Relaxed structures from a DFT study of Si substituting for Ru at the coincidence interface of RuAl(110) with Si-terminated 3C-SiC(111)

They can include metastable forms and reference structures, such as a clean host or a free molecule. Learned potentials proposed many of the starting structures, and made any amorphous part.

A periodic cell (Al78C80Ru77Si81), relaxed in r2SCAN with the first 66 atoms held:
316
Lattice="-8.9482 8.4365 0 -5.9655 -12.6547 0 -0.5415 -0.1772 22.9711" pbc="T T T"
Si -8.289 -10.577 20.204
Si -5.266 -9.76 20.234
Si -10.53 -8.459 20.198
Si -4.512 -6.818 20.2
Si -12.781 -6.377 20.186
Si -9.772 -5.571 20.23
Si -6.78 -4.674 20.187
Si -14.988 -4.277 20.176
Si -3.815 -3.89 20.176
Si -11.979 -3.455 20.225
Si -9.026 -2.583 20.207
Si -6.049 -1.75 20.206
Si -3.044 -0.958 20.249
Si -11.249 -0.465 20.199
Si -8.294 0.38 20.213
Si -5.274 1.254 20.211
Si -10.504 2.497 20.154
Si -7.533 3.328 20.23
Si -9.776 5.386 20.202
Si -7.515 -7.658 20.253
C -7.003 -9.369 20.807
C -9.242 -7.257 20.842
C -3.278 -5.556 20.793
C -11.516 -5.171 20.834
C -8.513 -4.281 20.769
C -5.529 -3.414 20.829
C -2.553 -2.675 20.818
C -10.742 -2.168 20.755
C -12.961 -0.067 20.777
C -10.011 0.809 20.804
C -7.011 1.589 20.839
C -9.258 3.713 20.79
C -6.299 4.602 20.774
C -8.579 6.693 20.828
C -6.235 -6.356 20.936
C -13.73 -3.068 20.883
C -7.768 -1.312 20.882
C -4.812 -0.457 20.858
C -1.851 0.372 20.894
C -4.04 2.533 20.858
Ru -6.372 -0.106 22.499
Ru -6.388 -4.475 22.636
Ru -15.377 -4.432 22.608
Ru -3.488 -0.151 22.619
Ru -9.481 -8.559 22.699
Ru -6.478 -8.618 22.744
Ru -3.326 -4.41 22.695
Ru -9.369 -4.341 22.678
Ru -9.439 -0.077 22.74
Al -11.008 1.851 22.734
Al -10.937 -6.439 22.801
Ru -12.351 -4.352 22.76
Al -4.968 -2.362 22.795
Al -2.024 -2.256 22.817
Al -10.909 -2.214 22.808
Al -7.884 -2.237 22.832
Al -7.847 1.945 22.787
Ru -6.439 4.141 22.818
Al -7.944 6.161 22.79
Al -7.885 -10.7 22.891
Al -7.975 -6.51 22.857
Al -4.991 -6.472 22.894
Al -13.923 -2.303 22.874
Ru -12.575 -0.149 22.872
Al -4.851 2.02 22.853
Ru -9.382 3.953 22.886
Al -7.373 -4.186 1.83
Al -4.397 -4.206 1.835
Ru -5.886 -2.085 1.836
Ru -8.905 2.175 1.819
Ru -8.889 6.318 1.827
Ru -5.91 -10.55 1.91
Al -10.325 -8.415 1.905
Al -7.417 -8.412 1.863
Ru -11.863 -6.306 1.885
Ru -8.901 -6.272 1.884
Ru -5.918 -6.306 1.923
Al -13.365 -4.204 1.898
Al -10.406 -4.171 1.91
Ru -11.876 -2.059 1.886
Ru -8.873 -2.088 1.858
Ru -2.941 -2.066 1.854
Al -10.335 0.017 1.908
Al -7.381 0.026 1.861
Al -4.427 0.017 1.851
Al -1.403 -0.001 1.887
Ru -11.872 2.098 1.903
Ru -5.882 2.123 1.852
Ru -2.898 2.095 1.905
Al -4.483 -8.425 1.987
Al -10.46 4.249 1.952
Al -7.356 4.242 1.986
Al -7.383 -10.548 4.041
Ru -8.872 -8.43 3.987
Ru -5.935 -8.431 4.024
Al -10.384 -6.308 3.987
Al -7.392 -6.304 3.987
Al -4.425 -6.32 4.037
Ru -14.855 -4.215 3.994
Ru -11.887 -4.193 3.993
Ru -8.883 -4.187 3.97
Ru -5.902 -4.19 3.963
Ru -2.962 -4.206 3.999
Al -13.37 -2.089 4.034
Al -10.388 -2.08 3.997
Al -7.396 -2.081 3.983
Al -4.413 -2.083 3.991
Al -1.456 -2.099 3.964
Ru -11.874 0.026 4.019
Ru -8.886 0.032 3.978
Ru -5.908 0.017 3.959
Ru -2.922 0.009 3.983
Al -10.38 2.129 4.008
Al -7.421 2.131 3.977
Al -4.411 2.117 4.004
Ru -8.911 4.233 3.996
Ru -5.889 4.221 3.992
Al -7.408 6.334 3.97
Ru -8.851 -6.311 6.05
Al -10.386 -8.429 6.075
Al -7.398 -8.448 6.117
Al -4.43 -8.418 6.121
Ru -11.892 -6.309 6.063
Ru -5.93 -6.318 6.147
Al -13.375 -4.202 6.109
Al -10.396 -4.199 6.064
Al -7.407 -4.19 6.069
Al -4.43 -4.214 6.114
Ru -11.882 -2.09 6.149
Ru -8.913 -2.086 6.098
Ru -5.905 -2.107 6.092
Ru -2.927 -2.106 6.129
Al -10.394 0.024 6.104
Al -7.404 0.017 6.075
Al -4.413 0.004 6.072
Al -1.444 0.009 6.114
Ru -11.88 2.137 6.141
Ru -8.908 2.139 6.133
Ru -5.929 2.126 6.086
Ru -2.929 2.098 6.118
Al -10.408 4.226 6.106
Al -7.411 4.231 6.074
Ru -8.939 6.332 6.068
Ru -5.9 -10.542 6.17
Al -10.299 -6.328 8
Al -7.412 -2.105 8.137
Al -4.465 2.111 8.132
Al -7.509 6.344 8.067
Al -7.408 -10.551 8.229
Ru -8.917 -8.433 8.178
Ru -5.955 -4.266 8.212
Ru -14.865 -4.248 8.249
Ru -8.938 -4.206 8.162
Al -10.421 -2.062 8.242
Al -4.416 -2.144 8.214
Ru -8.898 0.033 8.192
Ru -5.883 -0.016 8.151
Al -7.387 2.115 8.214
Ru -8.896 4.247 8.231
Ru -5.952 4.328 8.23
Ru -5.93 -8.373 8.261
Al -7.476 -6.329 8.29
Al -4.43 -6.303 8.277
Ru -11.879 -4.304 8.265
Ru -2.919 -4.2 8.268
Al -13.35 -2.072 8.284
Al -1.444 -2.112 8.263
Ru -2.941 -0.052 8.256
Ru -11.904 0.073 8.251
Al -10.388 2.125 8.292
Si -11.837 -6.296 9.993
Al -10.389 -8.551 10.135
Al -7.487 -8.483 10.193
Al -7.548 -4.217 10.19
Al -4.499 -4.206 10.153
Al -13.351 -3.999 10.211
Al -10.322 -4.009 10.25
Al -7.298 0.017 10.177
Al -10.419 0.053 10.222
Al -10.296 4.142 10.212
Al -7.434 4.124 10.183
Al -4.462 -8.441 10.28
Ru -5.963 -2.133 10.268
Ru -8.835 -2.043 10.295
Al -4.459 -0.117 10.277
Al -1.443 -0.003 10.257
Ru -2.957 2.048 10.325
Ru -5.798 2.066 10.332
Ru -5.942 -10.524 10.396
Ru -9.344 -6.293 10.393
Ru -11.837 -2.049 10.467
Ru -8.827 2.031 10.532
Ru -12.023 2.187 10.643
Ru -8.502 6.476 10.795
Ru -6.193 -6.311 10.858
Ru -2.776 -2.31 10.865
Si -10.398 2.401 12.53
Si -8.282 -10.542 12.598
Si -5.348 -9.774 12.602
Si -4.5 -6.831 12.612
Si -12.745 -6.355 12.622
Si -9.744 -5.499 12.618
Si -14.98 -4.149 12.635
Si -3.833 -3.779 12.649
Si -11.99 -3.286 12.63
Si -9.024 -2.529 12.628
Si -6.059 -1.648 12.577
Si -11.315 -0.585 12.642
Si -5.345 1.333 12.611
Si -7.591 3.254 12.602
Si -9.789 5.442 12.646
Si -10.515 -8.488 12.668
Si -7.561 -7.589 12.687
Si -6.782 -4.625 12.684
Si -3.095 -0.763 12.697
Si -8.335 0.483 12.651
C -3.265 -5.505 13.132
C -6.262 -6.346 13.215
C -11.513 -5.063 13.208
C -2.571 -2.512 13.208
C -6.313 4.598 13.214
C -8.538 6.746 13.19
C -7.059 -9.283 13.302
C -9.282 -7.197 13.314
C -8.515 -4.232 13.297
C -5.542 -3.367 13.281
C -13.727 -2.977 13.345
C -7.779 -1.241 13.274
C -4.824 -0.381 13.28
C -13.034 -0.074 13.286
C -1.803 0.428 13.3
C -10.076 0.741 13.314
C -4.049 2.511 13.339
C -9.301 3.766 13.283
C -10.716 -2.17 13.412
C -7.054 1.657 13.377
Si -3.291 -5.537 15.105
Si -11.514 -5.084 15.134
Si -6.298 4.602 15.14
Si -8.531 6.715 15.148
Si -7.052 -9.3 15.184
Si -9.277 -7.203 15.198
Si -6.28 -6.366 15.163
Si -8.525 -4.241 15.178
Si -5.549 -3.389 15.165
Si -13.747 -2.98 15.199
Si -2.583 -2.544 15.156
Si -10.75 -2.15 15.236
Si -7.785 -1.271 15.168
Si -4.815 -0.414 15.169
Si -13.017 -0.055 15.169
Si -1.816 0.41 15.185
Si -10.038 0.78 15.18
Si -7.045 1.662 15.213
Si -4.05 2.509 15.203
Si -9.291 3.757 15.157
C -5.028 -5.103 15.736
C -11.032 4.188 15.742
C -6.538 -10.993 15.811
C -8.77 -8.885 15.836
C -5.793 -8.051 15.8
C -11.024 -6.779 15.773
C -8.011 -5.942 15.789
C -13.256 -4.69 15.778
C -10.26 -3.856 15.823
C -7.274 -2.976 15.794
C -4.301 -2.123 15.777
C -12.499 -1.731 15.826
C -1.32 -1.306 15.767
C -9.506 -0.884 15.834
C -6.534 -0.027 15.829
C -3.547 0.811 15.821
C -11.773 1.223 15.771
C -8.796 2.068 15.797
C -5.793 2.929 15.809
C -8.036 5.021 15.761
Si -6.54 -10.996 17.693
Si -8.773 -8.885 17.716
Si -5.786 -8.062 17.702
Si -11.024 -6.79 17.675
Si -8.018 -5.954 17.693
Si -5.036 -5.114 17.653
Si -13.254 -4.689 17.675
Si -10.264 -3.852 17.709
Si -7.279 -2.987 17.683
Si -4.304 -2.146 17.681
Si -12.496 -1.733 17.703
Si -1.324 -1.319 17.684
Si -9.513 -0.882 17.699
Si -6.537 -0.029 17.707
Si -3.553 0.807 17.706
Si -11.763 1.214 17.667
Si -8.779 2.061 17.68
Si -5.791 2.928 17.69
Si -11.026 4.172 17.655
Si -8.035 5.006 17.672
C -8.272 -10.592 18.326
C -5.28 -9.765 18.325
C -10.511 -8.469 18.302
C -7.506 -7.63 18.343
C -4.544 -6.794 18.302
C -12.769 -6.378 18.293
C -9.763 -5.549 18.321
C -6.764 -4.691 18.289
C -15 -4.264 18.294
C -3.808 -3.844 18.274
C -12.01 -3.44 18.317
C -9.002 -2.579 18.315
C -6.03 -1.727 18.319
C -3.058 -0.896 18.335
C -11.247 -0.467 18.295
C -8.269 0.375 18.323
C -5.28 1.237 18.324
C -10.518 2.479 18.27
C -7.527 3.313 18.309
C -9.772 5.423 18.286

A periodic cell (Al78C80Ru77Si81), relaxed in r2SCAN with the first 66 atoms held:
316
Lattice="-8.9482 8.4365 0 -5.9655 -12.6547 0 -0.5415 -0.1772 22.9711" pbc="T T T"
Si -8.289 -10.577 20.204
Si -5.266 -9.76 20.234
Si -10.53 -8.459 20.198
Si -4.512 -6.818 20.2
Si -12.781 -6.377 20.186
Si -9.772 -5.571 20.23
Si -6.78 -4.674 20.187
Si -14.988 -4.277 20.176
Si -3.815 -3.89 20.176
Si -11.979 -3.455 20.225
Si -9.026 -2.583 20.207
Si -6.049 -1.75 20.206
Si -3.044 -0.958 20.249
Si -11.249 -0.465 20.199
Si -8.294 0.38 20.213
Si -5.274 1.254 20.211
Si -10.504 2.497 20.154
Si -7.533 3.328 20.23
Si -9.776 5.386 20.202
Si -7.515 -7.658 20.253
C -7.003 -9.369 20.807
C -9.242 -7.257 20.842
C -3.278 -5.556 20.793
C -11.516 -5.171 20.834
C -8.513 -4.281 20.769
C -5.529 -3.414 20.829
C -2.553 -2.675 20.818
C -10.742 -2.168 20.755
C -12.961 -0.067 20.777
C -10.011 0.809 20.804
C -7.011 1.589 20.839
C -9.258 3.713 20.79
C -6.299 4.602 20.774
C -8.579 6.693 20.828
C -6.235 -6.356 20.936
C -13.73 -3.068 20.883
C -7.768 -1.312 20.882
C -4.812 -0.457 20.858
C -1.851 0.372 20.894
C -4.04 2.533 20.858
Ru -6.372 -0.106 22.499
Ru -6.388 -4.475 22.636
Ru -15.377 -4.432 22.608
Ru -3.488 -0.151 22.619
Ru -9.481 -8.559 22.699
Ru -6.478 -8.618 22.744
Ru -3.326 -4.41 22.695
Ru -9.369 -4.341 22.678
Ru -9.439 -0.077 22.74
Al -11.008 1.851 22.734
Al -10.937 -6.439 22.801
Ru -12.351 -4.352 22.76
Al -4.968 -2.362 22.795
Al -2.024 -2.256 22.817
Al -10.909 -2.214 22.808
Al -7.884 -2.237 22.832
Al -7.847 1.945 22.787
Ru -6.439 4.141 22.818
Al -7.944 6.161 22.79
Al -7.885 -10.7 22.891
Al -7.975 -6.51 22.857
Al -4.991 -6.472 22.894
Al -13.923 -2.303 22.874
Ru -12.575 -0.149 22.872
Al -4.851 2.02 22.853
Ru -9.382 3.953 22.886
Al -7.362 -4.186 1.832
Al -4.381 -4.205 1.838
Ru -5.874 -2.087 1.836
Ru -8.893 2.18 1.821
Ru -8.878 6.318 1.835
Ru -5.898 -10.548 1.906
Al -10.314 -8.414 1.907
Al -7.407 -8.411 1.864
Ru -11.85 -6.306 1.897
Ru -8.89 -6.273 1.888
Ru -5.91 -6.305 1.93
Al -13.353 -4.206 1.897
Al -10.391 -4.172 1.907
Ru -11.862 -2.061 1.882
Ru -8.861 -2.089 1.859
Ru -2.927 -2.066 1.862
Al -10.32 0.018 1.904
Al -7.366 0.026 1.86
Al -4.413 0.017 1.851
Al -1.391 -0.002 1.89
Ru -11.858 2.104 1.902
Ru -5.872 2.126 1.853
Ru -2.889 2.095 1.901
Al -4.471 -8.421 1.986
Al -7.339 4.246 1.991
Al -10.446 4.254 1.955
Al -7.365 -10.547 4.023
Ru -8.851 -8.426 3.99
Ru -5.911 -8.427 4.024
Al -10.352 -6.311 4.01
Al -7.387 -6.304 4.014
Al -4.389 -6.314 4.036
Ru -14.83 -4.215 3.991
Ru -11.858 -4.205 3.988
Ru -8.861 -4.191 3.97
Ru -5.875 -4.196 3.96
Ru -2.927 -4.199 4.009
Al -13.329 -2.089 4.009
Al -10.366 -2.083 3.992
Al -7.369 -2.085 3.983
Al -4.386 -2.088 4.002
Al -1.415 -2.097 4.001
Ru -11.842 0.029 4.012
Ru -8.862 0.03 3.977
Ru -5.881 0.015 3.963
Ru -2.899 0.002 3.989
Al -10.352 2.134 4.014
Al -7.403 2.131 3.968
Al -4.386 2.118 3.998
Ru -8.883 4.236 4.003
Ru -5.863 4.231 4.006
Al -7.388 6.334 3.997
Ru -5.838 -10.537 6.111
Al -10.328 -8.435 6.094
Al -7.376 -8.44 6.12
Al -4.374 -8.406 6.107
Ru -11.85 -6.319 6.101
Ru -8.849 -6.327 6.115
Ru -5.884 -6.321 6.137
Al -13.329 -4.212 6.09
Al -10.356 -4.208 6.055
Al -7.369 -4.201 6.053
Al -4.387 -4.204 6.113
Ru -11.844 -2.081 6.139
Ru -8.881 -2.087 6.09
Ru -5.868 -2.104 6.099
Al -10.355 0.029 6.105
Al -7.373 0.008 6.08
Al -4.373 0.001 6.086
Al -1.41 0.001 6.111
Ru -8.865 2.137 6.146
Ru -5.914 2.115 6.061
Ru -2.885 2.091 6.116
Al -10.354 4.241 6.119
Al -7.379 4.235 6.081
Ru -8.865 6.337 6.135
Ru -2.885 -2.09 6.159
Ru -11.833 2.148 6.153
Al -7.275 -10.548 8.11
Ru -8.878 -4.21 8.13
Al -7.389 -2.094 8.131
Al -4.461 2.11 8.051
Ru -5.856 -8.396 8.229
Al -10.318 -6.338 8.169
Ru -14.814 -4.241 8.208
Ru -11.82 -4.202 8.171
Ru -5.908 -4.245 8.187
Al -10.372 -2.054 8.237
Al -4.359 -2.126 8.242
Ru -8.855 0.047 8.2
Ru -5.837 -0.016 8.165
Ru -11.85 0.082 8.248
Ru -8.829 4.243 8.239
Ru -5.876 4.233 8.176
Ru -8.833 -8.529 8.271
Al -7.398 -6.333 8.258
Al -4.394 -6.294 8.288
Ru -2.871 -4.199 8.266
Al -13.314 -2.081 8.277
Al -1.398 -2.113 8.305
Al -10.325 2.14 8.324
Al -7.321 2.115 8.254
Al -7.357 6.343 8.265
Ru -2.885 0.057 8.378
Al -4.459 -4.201 10.141
Al -10.417 -8.362 10.164
Al -7.297 -8.354 10.189
Al -7.514 -4.217 10.168
Al -13.272 -4.138 10.171
Al -10.292 -4.103 10.195
Al -1.303 -0.133 10.236
Al -7.26 0.021 10.188
Al -10.37 0.065 10.233
Si -2.931 2.067 10.182
Al -10.233 4.19 10.223
Al -7.301 4.22 10.21
Al -4.41 -8.44 10.272
Ru -5.989 -2.161 10.267
Ru -8.837 -2.061 10.295
Al -4.497 -0.222 10.311
Ru -5.567 2.058 10.347
Ru -5.98 -10.572 10.367
Ru -11.804 -6.268 10.358
Ru -8.971 -6.347 10.4
Ru -11.835 -2.071 10.446
Ru -8.695 2.061 10.538
Ru -11.908 2.214 10.641
Ru -5.981 -6.221 10.742
Ru -8.775 6.362 10.697
Ru -2.885 -2.257 10.822
Si -10.416 2.41 12.539
Si -8.364 -10.52 12.649
Si -5.401 -9.765 12.572
Si -7.67 -7.537 12.627
Si -4.537 -6.812 12.598
Si -12.761 -6.377 12.561
Si -9.765 -5.524 12.584
Si -15.023 -4.145 12.605
Si -3.867 -3.777 12.644
Si -12.02 -3.292 12.616
Si -9.06 -2.539 12.624
Si -6.094 -1.661 12.582
Si -11.34 -0.578 12.629
Si -5.383 1.321 12.642
Si -7.644 3.249 12.627
Si -10.618 -8.477 12.695
Si -6.796 -4.621 12.664
Si -3.144 -0.801 12.713
Si -8.345 0.486 12.653
Si -9.804 5.437 12.658
C -3.301 -5.506 13.132
C -6.321 -6.35 13.194
C -11.531 -5.056 13.196
C -2.59 -2.529 13.211
C -8.552 6.754 13.165
C -7.119 -9.253 13.253
C -9.366 -7.204 13.344
C -8.538 -4.239 13.282
C -5.565 -3.366 13.293
C -13.769 -2.969 13.319
C -7.812 -1.247 13.269
C -4.861 -0.393 13.299
C -13.07 -0.066 13.256
C -1.862 0.436 13.257
C -10.092 0.744 13.306
C -4.093 2.519 13.349
C -9.34 3.762 13.31
C -6.389 4.583 13.269
C -10.751 -2.166 13.4
C -7.077 1.654 13.396
Si -6.307 -6.366 15.146
Si -3.313 -5.537 15.105
Si -11.533 -5.088 15.126
Si -13.041 -0.054 15.15
Si -8.551 6.718 15.129
Si -7.087 -9.286 15.16
Si -9.318 -7.201 15.206
Si -8.546 -4.244 15.166
Si -5.571 -3.391 15.169
Si -13.773 -2.979 15.178
Si -2.605 -2.55 15.162
Si -10.775 -2.152 15.227
Si -7.81 -1.276 15.166
Si -4.842 -0.42 15.183
Si -1.851 0.417 15.169
Si -10.057 0.779 15.176
Si -7.066 1.659 15.227
Si -4.08 2.515 15.216
Si -9.318 3.755 15.174
Si -6.341 4.599 15.161
C -5.051 -5.106 15.734
C -6.567 -10.986 15.785
C -8.796 -8.883 15.838
C -5.817 -8.052 15.783
C -11.059 -6.779 15.786
C -8.037 -5.944 15.786
C -13.277 -4.685 15.765
C -10.279 -3.856 15.816
C -7.296 -2.98 15.793
C -4.321 -2.127 15.785
C -12.525 -1.73 15.813
C -1.343 -1.297 15.751
C -9.53 -0.887 15.83
C -6.559 -0.033 15.837
C -3.574 0.812 15.822
C -11.794 1.22 15.763
C -8.817 2.065 15.805
C -5.817 2.926 15.825
C -11.057 4.186 15.754
C -8.071 5.027 15.776
Si -6.556 -10.993 17.68
Si -8.786 -8.884 17.716
Si -5.801 -8.064 17.693
Si -11.043 -6.788 17.68
Si -8.031 -5.953 17.69
Si -5.051 -5.116 17.651
Si -13.267 -4.687 17.666
Si -10.276 -3.852 17.703
Si -7.292 -2.989 17.681
Si -4.316 -2.148 17.686
Si -12.511 -1.733 17.695
Si -1.338 -1.315 17.677
Si -9.527 -0.884 17.696
Si -6.552 -0.032 17.712
Si -3.567 0.807 17.707
Si -11.777 1.212 17.662
Si -8.793 2.059 17.685
Si -5.806 2.927 17.698
Si -11.042 4.172 17.661
Si -8.055 5.011 17.678
C -8.283 -10.591 18.324
C -5.293 -9.765 18.318
C -10.524 -8.468 18.306
C -7.517 -7.63 18.341
C -4.557 -6.797 18.298
C -12.785 -6.374 18.296
C -9.774 -5.548 18.322
C -6.775 -4.693 18.289
C -15.012 -4.26 18.288
C -3.822 -3.846 18.277
C -12.022 -3.439 18.312
C -9.013 -2.58 18.314
C -6.042 -1.729 18.321
C -3.069 -0.896 18.335
C -11.26 -0.468 18.292
C -8.283 0.373 18.325
C -5.292 1.234 18.327
C -10.532 2.477 18.271
C -7.542 3.315 18.312
C -9.789 5.428 18.288
